Relaxed crystal structures

CsLiS (P4/nmm), relaxed in r2SCAN:
{"group": "P4/nmm", "origin": 2, "cell": {"a": 4.471, "c": 7.844}, "sites": [["Cs", "2c", 0.25, 0.25, 0.6609], ["Li", "2a", 0.75, 0.25, 0], ["S", "2c", 0.25, 0.25, 0.1592]]}

AlSBr (P213), relaxed in r2SCAN:
{"group": "P2_13", "cell": {"a": 11.028}, "sites": [["Al", "4a", 0.3472, 0.3472, 0.3472], ["Al", "12b", 0.6152, 0.3655, 0.3858], ["S", "4a", 0.773, 0.773, 0.773], ["S", "12b", 0.2558, 0.489, 0.47], ["Br", "4a", 0.231, 0.231, 0.231], ["Br", "12b", 0.7442, 0.48, 0.4931]]}

AlSI (P213), relaxed in r2SCAN:
{"group": "P2_13", "cell": {"a": 11.618}, "sites": [["Al", "4a", 0.3498, 0.3498, 0.3498], ["Al", "12b", 0.6042, 0.3527, 0.3913], ["S", "4a", 0.7959, 0.7959, 0.7959], ["S", "12b", 0.2634, 0.4919, 0.4572], ["I", "4a", 0.2289, 0.2289, 0.2289], ["I", "12b", 0.7459, 0.4753, 0.4912]]}

NdSBr (P21/c), relaxed in r2SCAN:
{"group": "P2_1/c", "cell": {"a": 7.038, "b": 7.102, "c": 6.986, "beta": 99.65}, "sites": [["Nd", "4e", 0.3186, 0.0352, 0.2101], ["S", "4e", 0.4474, 0.7589, 0.4917], ["Br", "4e", 0.0822, 0.3799, 0.2928]]}

SiSeS (I41/a), relaxed in r2SCAN:
{"group": "I4_1/a", "origin": 2, "cell": {"a": 14.158, "c": 9.866}, "sites": [["Si", "16f", 0.0146, 0.0855, 0.0641], ["Se", "16f", 0.1245, 0.1915, 0.9888], ["S", "16f", 0.0759, 0.9491, 0.1017]]}

AlSCl (P213), relaxed in r2SCAN:
{"group": "P2_13", "cell": {"a": 10.703}, "sites": [["Al", "4a", 0.3452, 0.3452, 0.3452], ["Al", "12b", 0.6209, 0.3724, 0.3823], ["S", "4a", 0.7607, 0.7607, 0.7607], ["S", "12b", 0.2512, 0.4868, 0.4767], ["Cl", "4a", 0.2334, 0.2334, 0.2334], ["Cl", "12b", 0.7399, 0.4808, 0.4918]]}

GaSCl (P213), relaxed in r2SCAN:
{"group": "P2_13", "cell": {"a": 10.699}, "sites": [["Ga", "4a", 0.3411, 0.3411, 0.3411], ["Ga", "12b", 0.6219, 0.3729, 0.3811], ["S", "4a", 0.7546, 0.7546, 0.7546], ["S", "12b", 0.248, 0.4849, 0.4767], ["Cl", "4a", 0.2274, 0.2274, 0.2274], ["Cl", "12b", 0.743, 0.482, 0.4951]]}
